Relaxed structures: amorphous Hf62Sr38 oxide

A learned potential made each cell by melting and quenching, and DFT then relaxed it at 0 K.

A cell of the glass, with its volume free (Hf24O63Sr15), relaxed in r2SCAN+rVV10:
102
Lattice="11.5441 0 0 0 11.5441 0 0 0 11.5441" pbc="T T T"
Hf 7.443 2.538 0.022
Hf 4.375 0.779 0.144
O 3.387 7.709 0.114
Hf 11.009 9.847 0.143
O 4.721 10.24 0.12
O 2.531 1.753 0.332
O 3.577 4.898 0.381
Hf 7.626 6.213 0.523
O 10.677 7.939 0.472
O 9.079 10.421 0.58
O 6.544 4.502 0.753
O 1.029 4.495 0.87
O 6.17 1.121 1.021
Hf 2.105 6.317 0.965
O 6.553 7.787 1.13
Sr 2.653 9.853 1.504
O 0.412 11.004 1.459
Hf 2.559 3.255 1.581
Sr 10.271 3.85 1.762
O 8.182 2.604 1.882
Sr 7.005 10.16 1.874
O 8.856 5.851 1.965
O 3.971 0.19 2.125
O 1.678 7.822 2.243
O 4.42 3.022 2.26
Hf 5.309 1.344 3.004
Hf 11.062 0.076 3.082
Sr 5.577 4.977 3.06
O 2.449 5.463 3.058
O 10.239 1.798 3.347
O 1.725 2.797 3.339
O 7.069 0.378 3.54
Sr 9.358 7.416 3.672
O 10.176 10.02 3.848
Hf 8.238 2.092 3.899
O 7.307 8.742 3.935
Hf 2.2 7.367 4.109
O 6.345 2.897 4.178
O 4.304 7.649 4.204
O 0.733 11.494 4.548
Hf 2.241 4.168 4.695
O 0.199 7.55 4.707
O 4.314 1.137 4.768
O 9.062 3.822 4.766
O 7.307 6.101 4.927
O 4.301 4.453 5.059
Hf 6.088 7.714 5.086
O 2.116 9.241 5.087
Hf 0.057 9.555 5.291
Sr 8.017 10.453 5.529
O 8.595 1.204 5.685
O 0.608 4.168 5.731
O 2.436 6.121 5.746
Hf 5.064 2.679 5.815
Sr 2.567 0.058 6.026
Sr 10.761 2.287 5.989
Hf 8.005 4.664 6.219
O 9.98 8.78 6.359
O 6.063 9.115 6.532
O 3.304 3.203 6.8
Sr 3.619 8.368 6.808
O 6.464 3.637 6.898
Sr 0.103 6.231 6.908
O 5.299 6.522 6.863
O 0.165 10.732 7.022
Hf 3.804 5.313 7.15
O 5.079 1.291 7.452
O 9.235 3.331 7.635
O 8.658 5.868 7.648
Sr 7.62 1.625 7.943
Hf 10.379 9.653 8.121
O 8.559 10.716 8.108
O 2.538 6.537 8.265
O 2.551 9.816 8.293
Sr 7.152 7.532 8.485
Sr 5.205 10.532 8.622
O 0.2 8.133 8.714
O 1.926 2.228 8.804
Hf 3.872 2.276 8.789
O 4.05 4.383 9.001
O 10.95 5.273 9.221
Hf 9.072 4.407 9.327
O 4.394 8.34 9.296
Sr 1.397 0.067 9.554
Hf 2.306 8.21 9.631
O 9.359 8.599 9.603
O 3.809 0.473 9.749
O 7.101 3.874 9.812
Sr 1.48 4.354 9.9
O 10.599 10.858 9.937
Hf 10.686 7.092 10.193
O 6.798 9.431 10.177
Hf 8.414 10.606 10.193
O 7.641 0.89 10.289
O 8.837 6.167 10.486
O 6.023 6.455 10.463
O 5.026 2.544 10.646
Hf 5.231 4.612 10.658
O 1.17 6.698 10.758
O 1.377 9.553 10.916
O 9.341 3.251 10.994
Hf 5.242 8.344 11.129

A cell of the glass, with its volume free (Hf24O62Sr14), relaxed in r2SCAN+rVV10:
100
Lattice="11.1806 0 0 0 11.1806 0 0 0 11.1806" pbc="T T T"
Sr 0.697 2.022 0.037
O 4.076 5.429 0.046
O 7.075 4.03 0.163
O 0.447 6.272 0.231
Sr 4.448 8.429 0.366
O 8.217 1.265 0.533
O 9.87 3.948 0.507
O 1.931 4.211 0.666
O 5.634 1.704 1.236
Hf 6.832 11.166 1.208
Hf 8.257 5.217 1.284
O 10.824 0.28 1.352
O 7.524 9.355 1.514
Sr 9.615 8.262 1.599
Hf 3.754 0.914 1.73
Hf 0.3 4.854 1.817
O 4.818 10.397 1.832
Hf 3.656 5.16 2.025
O 3.915 3.085 2.062
O 0.813 8.935 2.135
O 1.938 1.113 2.437
O 9.912 5.874 2.512
O 7.252 6.487 2.493
O 3.962 7.124 2.48
Sr 9.389 1.82 2.602
Hf 0.654 10.803 2.853
Hf 5.874 2.595 3.018
O 0.035 3.319 3.044
O 7.662 3.813 2.965
O 1.924 5.362 3.145
O 7.162 0.971 3.205
Sr 5.979 8.574 3.221
O 5.115 4.63 3.559
O 4.472 1.343 3.885
Sr 2.021 7.91 3.855
Sr 2.201 2.804 4.087
Hf 6.996 5.396 4.18
O 10.498 11.16 4.249
O 2.368 10.379 4.392
Sr 10.594 4.755 4.951
O 5.952 6.921 5.025
Hf 3.901 0.064 5.407
O 8.534 5.963 5.411
O 11.06 7.291 5.402
O 5.053 9.543 5.351
Sr 3.946 5.789 5.536
O 7.91 8.985 5.467
Sr 8.343 0.265 5.645
O 6.726 4.068 5.874
O 2.649 1.519 6.126
O 4.093 3.61 6.343
Hf 9.293 7.819 6.343
Sr 0.822 10.72 6.329
O 0.622 3.165 6.392
Hf 6.229 8.309 6.464
O 6.011 1.002 6.553
O 9.176 3.485 6.579
O 1.868 5.298 6.65
O 2.282 8.17 6.712
O 10.203 0.882 7.181
Hf 5.692 2.894 7.219
Hf 0.866 6.866 7.154
Hf 8.078 5.026 7.286
Hf 2.372 3.252 7.376
O 10.269 9.175 7.413
O 3.266 10.572 7.361
O 4.786 7.06 7.482
O 7.671 7.233 7.566
O 9.993 6.164 7.661
Hf 10.516 2.714 7.879
O 5.587 9.424 8.095
Hf 3.625 8.709 8.154
O 8.026 10.681 8.263
O 6.261 4.629 8.355
Hf 6.215 0.179 8.604
O 4.392 1.662 8.563
O 1.497 2.005 8.704
O 3.356 4.413 8.933
Hf 10.013 10.782 8.914
O 6.932 2.118 9.007
O 9.035 4.197 9.016
Hf 2.748 0.434 9.097
O 0.713 6.939 9.141
O 0.866 10.721 9.071
Hf 4.961 5.971 9.233
O 0.535 4.297 9.314
O 9.945 1.635 9.628
O 3.201 7.151 9.56
Hf 10.285 5.717 9.78
Sr 7.684 8.582 9.848
O 3.224 9.733 9.866
Hf 2.065 5.441 10.194
O 5.96 7.159 10.307
Hf 8.306 2.725 10.39
O 9.864 9.439 10.376
O 6.177 10.737 10.492
Sr 4.776 3.032 10.619
Sr 0.978 8.872 10.72
O 3.073 1.105 11.025
O 8.848 6.522 10.991

A cell of the glass, with its volume free (Hf24O63Sr15), relaxed in r2SCAN+rVV10:
102
Lattice="11.3262 0 0 0 11.3262 0 0 0 11.3262" pbc="T T T"
O 3.864 2.805 0.111
O 7.11 4.149 0.095
Hf 7.698 2.123 0.263
O 10.003 9.379 0.347
O 3.449 0.119 0.363
O 0.631 3.524 0.632
O 8.488 0.223 0.724
Sr 4.56 4.945 0.846
Hf 0.87 5.453 0.752
Sr 7.567 9.314 1.016
O 6.034 1.253 1.086
Sr 8.618 5.654 1.157
O 11.065 0.655 1.383
Hf 4.091 9.8 1.375
O 2.512 8.718 1.564
Hf 4.162 1.629 1.667
O 0.128 6.872 1.949
O 9.017 2.393 2.063
Sr 0.203 9.278 2.107
Hf 11.322 2.498 2.156
O 2.437 5.142 2.163
O 5.438 8.644 2.382
O 2.052 2.201 2.64
O 10.382 4.449 2.594
Hf 9.161 0.419 2.726
O 4.08 11.203 2.882
O 5.188 5.829 3.05
O 8.132 7.315 2.966
O 4.574 3.139 3.079
O 7.406 4.227 3.147
O 7.815 10.398 3.116
Sr 2.971 7.221 3.556
Hf 6.256 7.3 3.633
Hf 10.907 6.132 3.734
Hf 2.752 3.871 3.762
Hf 8.976 3.366 3.999
O 10.563 10.893 3.96
O 10.844 2.261 4.124
Sr 1.994 0.166 4.312
O 11.059 7.942 4.369
Sr 6.014 0.018 4.515
O 8.505 1.36 4.51
Hf 5.907 4.177 4.498
O 1.233 5.342 4.516
Sr 8.978 9.001 4.657
O 9.942 4.942 5.146
O 4.017 4.66 5.193
O 5.096 8.14 5.198
O 2.34 8.866 5.168
O 1.913 2.899 5.363
O 6.671 6.071 5.423
O 5.78 2.32 5.488
O 7.762 3.736 5.74
Hf 10.234 0.794 5.795
O 3.91 11.135 5.876
Hf 0.507 4.174 6.142
O 7.048 9.618 6.071
O 0.752 0.064 6.4
Hf 3.75 9.285 6.414
O 8.706 7.365 6.588
Sr 0.306 8.658 6.564
O 9.628 10.316 6.595
Sr 3.709 2.113 6.733
O 10.779 2.569 6.716
Hf 8.549 5.366 6.801
Hf 6.631 7.777 6.759
Hf 6.961 2.332 7.201
O 8.73 1.271 7.338
O 1.726 5.125 7.4
Sr 4.05 5.556 7.51
O 6.252 0.48 7.641
O 10.379 5.109 7.646
Hf 7.944 10.616 7.705
O 4.791 7.891 7.833
O 2.39 9.49 7.935
O 5.427 3.553 7.968
O 7.02 6.074 8.184
O 8.238 3.803 8.291
Hf 1.357 11.212 8.337
O 7.143 8.796 8.556
O 2.834 1.081 8.687
Hf 10.093 2.688 8.704
O 0.326 7.558 8.707
O 11.039 0.921 8.953
Hf 0.509 5.602 9.06
O 0.44 3.529 9.256
O 8.895 10.474 9.446
Hf 6.589 4.359 9.464
O 6.79 2.235 9.743
Sr 9.445 7.999 9.675
Hf 5.922 7.658 9.76
Sr 4.984 0.641 9.853
O 5.111 5.776 9.924
Sr 2.154 8.464 10.16
O 0.834 10.475 10.201
O 9.453 2.054 10.535
O 2.004 5.96 10.526
Sr 1.763 1.945 10.677
O 10.61 5.793 10.754
Hf 10.192 11.234 10.753
O 4.94 9.056 10.869
O 7.423 7.272 10.964

A cell of the glass, with its volume free (Hf24O63Sr15), relaxed in r2SCAN+rVV10:
102
Lattice="11.3591 0 0 0 11.3591 0 0 0 11.3591" pbc="T T T"
O 10.656 6.141 0.116
O 7.838 6.727 0.167
O 5.035 7.066 0.206
O 3.106 11.152 0.181
Hf 1.875 1.459 0.378
O 0.302 0.197 0.591
O 7.623 10.589 0.701
O 3.437 5.108 0.848
O 2.044 7.531 0.839
Sr 8.547 4.691 0.927
Hf 9.792 10.628 0.978
O 9.316 1.31 1.327
Hf 7.348 1.131 1.496
Sr 4.681 3.17 1.527
Sr 0.982 5.144 1.452
O 9.32 8.702 1.473
Hf 3.744 6.95 1.735
Sr 6.875 8.207 1.806
O 4.223 9.046 1.982
Hf 3.665 10.985 2.102
O 5.367 0.816 2.216
O 2.708 1.644 2.181
O 7.236 3.018 2.285
Sr 0.526 8.761 2.496
O 10.531 4.005 2.561
O 5.503 6.42 2.848
O 10.116 10.573 3.102
O 2.006 10.7 3.275
O 7.618 0.293 3.379
Sr 10.389 1.703 3.613
O 8.154 5.571 3.58
O 2.954 6.44 3.599
O 11.067 6.824 3.702
O 5.17 3.73 3.865
Hf 10.086 5.08 4.121
Hf 7.253 3.806 4.174
O 7.585 8.559 4.186
O 4.263 10.888 4.209
Hf 5.803 0.748 4.355
Hf 4.63 5.604 4.414
Hf 8.752 10.226 4.523
Sr 3.457 8.708 4.556
Hf 2.498 0.704 4.764
O 1.216 2.277 4.915
O 9.127 3.46 5.008
O 1.085 8.823 5.186
Hf 7.407 6.942 5.334
O 4.156 1.711 5.404
O 6.709 2.268 5.519
O 9.302 0.482 5.632
O 0.317 5.077 5.625
O 5.235 7.231 5.554
O 6.452 5.011 5.651
Hf 11.169 7.343 5.673
O 6.706 10.921 5.681
O 3.428 4.602 5.907
O 9.321 6.255 5.855
O 9.766 8.914 5.913
Hf 1.611 3.66 6.249
O 2.027 11.319 6.478
Hf 4.973 3.193 6.673
Hf 7.834 1.014 6.833
O 3.399 8.976 6.983
Hf 1.495 9.473 7.143
O 7.575 7.816 7.156
Sr 5.725 9.32 7.283
Sr 3.385 6.579 7.375
O 0.971 7.407 7.364
Sr 9.642 4.409 7.469
O 3.069 2.828 7.677
O 5.849 1.762 7.931
O 0.506 3.573 7.965
Hf 9.188 8.935 7.96
O 7.979 10.697 7.992
O 10.964 9.986 8.109
O 8.487 2.268 8.212
O 5.568 4.357 8.283
Sr 3.651 0.586 8.791
O 9.855 7.315 8.957
O 4.794 7.029 9.101
Sr 7.169 6.488 9.214
O 1.926 9.621 9.23
Hf 6.79 3.084 9.4
Hf 1.946 3.332 9.415
O 2.593 5.24 9.477
O 5.553 10.446 9.51
O 1.194 1.142 9.588
O 8.38 4.27 9.738
O 8.113 8.917 9.839
Sr 0.921 7.174 9.878
Hf 0.3 10.684 9.887
Hf 7.433 10.835 10.001
Sr 10.029 2.252 10.324
O 9.598 11.26 10.256
Hf 4.448 5.49 10.431
O 3.362 2.417 10.562
Sr 3.938 9.005 10.571
O 7.083 1.522 10.767
O 5.894 4.186 10.915
Hf 9.481 7.674 11.089
O 11.06 9.178 11.11
O 0.856 3.227 11.18

A cell of the glass, with its volume free (Hf24O63Sr15), relaxed in r2SCAN+rVV10:
102
Lattice="11.6631 0 0 0 11.6631 0 0 0 11.6631" pbc="T T T"
O 0.462 7.976 0.082
Hf 10.943 1.212 0.215
O 0.377 3.05 0.151
O 1.278 0.478 0.255
O 9.002 5.168 0.363
Hf 5.254 6.802 0.383
O 9.492 2.581 0.575
O 2.847 4.315 0.604
O 7.2 7.398 0.691
O 4.738 11.238 0.82
O 6.618 1.61 0.903
Hf 2.222 2.449 0.898
Hf 10.826 4.528 0.925
O 6.185 5.122 0.961
Sr 3.177 9.44 1.348
O 7.649 9.897 1.271
O 4.056 1.922 1.528
O 10.769 9.529 1.572
Hf 5.547 3.303 1.8
O 0.375 5.776 1.831
Hf 6.522 11.396 1.812
Hf 7.937 5.898 1.865
O 4.309 7.354 1.964
O 10.706 0.877 2.172
Hf 11.403 7.671 2.183
Hf 8.949 2.294 2.568
O 7.644 3.875 2.617
Sr 2.647 5.677 2.667
O 9.61 6.719 2.672
O 8.057 0.551 2.83
O 1.71 2.326 2.832
O 10.679 3.507 2.799
O 1.569 8.043 2.89
O 4.726 4.558 3.178
Sr 9.611 10.515 3.317
O 5.8 10.868 3.573
Sr 3.765 0.79 3.694
Hf 11.653 1.864 3.773
O 5.916 2.376 3.822
O 7.116 6.161 3.826
Sr 5.975 8.398 3.759
O 3.142 9.976 3.854
O 11.059 8.584 4.244
Hf 1.241 9.612 4.236
O 0.525 11.503 4.242
O 9.644 1.78 4.457
Hf 6.303 4.327 4.465
Sr 7.189 0.578 5.076
Sr 9.148 6.256 5.144
O 8.229 9.932 5.561
O 0.562 2.132 5.692
O 7.877 3.934 5.864
O 3.146 0.484 5.968
O 5.414 4.712 6.201
O 5.914 8.148 6.171
O 1.352 9.807 6.208
Sr 3.951 9.795 6.294
Hf 1.182 0.328 6.382
Sr 10.482 9.381 6.587
Sr 9.934 2.593 6.721
O 10.899 0.067 7.119
O 6.413 1.621 7.125
O 8.897 7.613 7.181
Hf 7.389 9.018 7.191
Hf 6.547 3.634 7.492
O 5.87 10.535 7.738
Sr 3.911 1.687 7.886
Sr 5.25 6.519 8.037
O 10.76 4.358 8.11
O 1.744 0.609 8.287
O 3.781 8.442 8.377
O 8.65 10.499 8.378
O 4.767 3.902 8.598
Hf 7.07 0.292 8.666
O 8.755 1.484 8.715
O 7.465 4.757 8.799
Hf 10.209 0.096 8.986
O 6.679 8.339 9.17
O 2 4.499 9.265
Sr 9.303 6.21 9.308
Hf 0.207 3.757 9.572
Hf 4.758 9.665 9.598
O 4.055 11.604 9.636
O 6.157 1.71 9.69
O 0.185 10.353 9.668
O 11.261 1.714 9.767
Sr 1.99 7.362 9.927
Hf 1.987 11.478 10.093
Hf 3.722 4.171 10.304
O 6.592 10.839 10.387
O 4.159 6.159 10.455
O 3.04 2.03 10.599
O 9.292 8.451 10.611
O 2.766 9.667 10.566
O 11.217 5.236 10.665
Sr 7.653 3.299 10.795
Hf 7.404 9.063 11.082
O 9.909 11.353 11.072
Hf 4.948 1.182 11.214
O 5.255 8.702 11.316
Hf 10.858 9.431 11.258
O 5.205 3.29 11.374

A cell of the glass, with its volume free (Hf24O62Sr14), relaxed in r2SCAN+rVV10:
100
Lattice="11.3024 0 0 0 11.3024 0 0 0 11.3024" pbc="T T T"
O 3.799 5.003 0.139
Hf 9.486 8.563 0.077
O 5.573 9.744 0.07
O 9.269 5.112 0.452
O 0.95 1.018 0.646
Hf 3.512 9.216 0.662
O 7.504 7.854 0.78
O 11.243 9.464 1.014
O 0.929 4.971 1.097
O 6.358 5.322 1.35
Sr 10.236 2.811 1.354
Hf 4.463 6.189 1.547
O 2.509 7.649 1.535
O 8.668 9.992 1.503
Sr 5.598 2.74 1.744
Hf 6.656 9.663 1.816
Hf 8.18 6.1 1.893
Hf 0.634 7.009 1.91
O 6.447 0.302 2.082
O 3.118 2.588 2.097
O 9.753 7.527 2.144
O 3.135 10.541 2.05
O 5.215 8.145 2.31
Hf 1.987 0.895 2.559
O 8.198 2.098 2.592
Hf 10.416 9.711 2.9
O 3.555 5.332 3.029
O 0.614 2.508 3.066
Hf 1.889 4.046 3.101
O 9.184 4.837 3.137
O 0.398 11.108 3.249
O 0.688 5.704 3.492
O 0.391 8.313 3.633
Hf 7.741 0.461 3.813
O 7.341 6.692 3.766
O 6.657 9.798 3.932
Hf 8.109 3.482 4.061
O 6.166 3.652 4.093
O 9.182 10.479 4.237
Hf 5.953 7.995 4.263
O 2.578 0.775 4.443
Sr 10.009 6.732 4.646
Sr 2.281 9.697 4.671
O 8.904 1.808 5.045
O 2.358 3.761 5.026
O 4.152 7.676 4.967
Sr 2.333 6.227 5.159
Sr 0.036 1.39 5.251
Sr 4.318 2.102 5.271
O 6.589 1.023 5.366
O 8.394 4.054 5.981
Sr 6.114 5.239 6.053
O 6.32 7.787 6.319
O 0.417 10.662 6.537
O 2.135 8.141 6.614
O 4.156 9.94 6.602
O 8.718 6.425 6.728
O 0.288 5.972 6.846
Sr 6.435 10.45 6.763
Hf 7.835 2.11 6.895
Hf 4.244 8.028 7.099
O 6.038 3.227 7.207
O 8.787 9.363 7.192
O 11.071 3.124 7.304
Hf 9.869 4.798 7.333
O 3.901 5.908 7.279
Sr 2.057 3.824 7.486
O 9.307 0.832 7.702
O 3.519 1.56 7.764
Hf 7.852 7.803 7.783
Hf 10.395 10.386 7.925
Sr 2.428 10.719 8.052
Hf 1.246 7.335 8.178
O 6.651 0.973 8.275
O 8.685 3.33 8.363
O 6.026 8.774 8.577
Hf 5.09 2.318 8.691
O 0.305 8.937 8.779
O 3.186 7.812 8.877
O 0.297 0.512 9.112
Hf 10.3 2.151 9.075
O 3.849 3.888 9.124
O 9.88 5.589 9.115
O 5.988 6.15 9.388
O 1.639 5.725 9.46
Hf 3.872 5.879 9.553
O 8.305 7.922 9.745
O 0.22 3.352 10.164
Sr 7.534 4.302 10.246
O 9.796 10.217 10.214
Hf 6.254 7.94 10.366
Sr 7.438 0.435 10.571
O 5.795 2.341 10.605
Hf 11.142 5.31 10.632
O 2.386 10.092 10.588
O 9.129 2.02 10.66
Hf 0.51 10.754 10.874
Sr 2.441 3.068 11.066
O 4.436 7.423 11.102
O 11.084 7.231 11.244
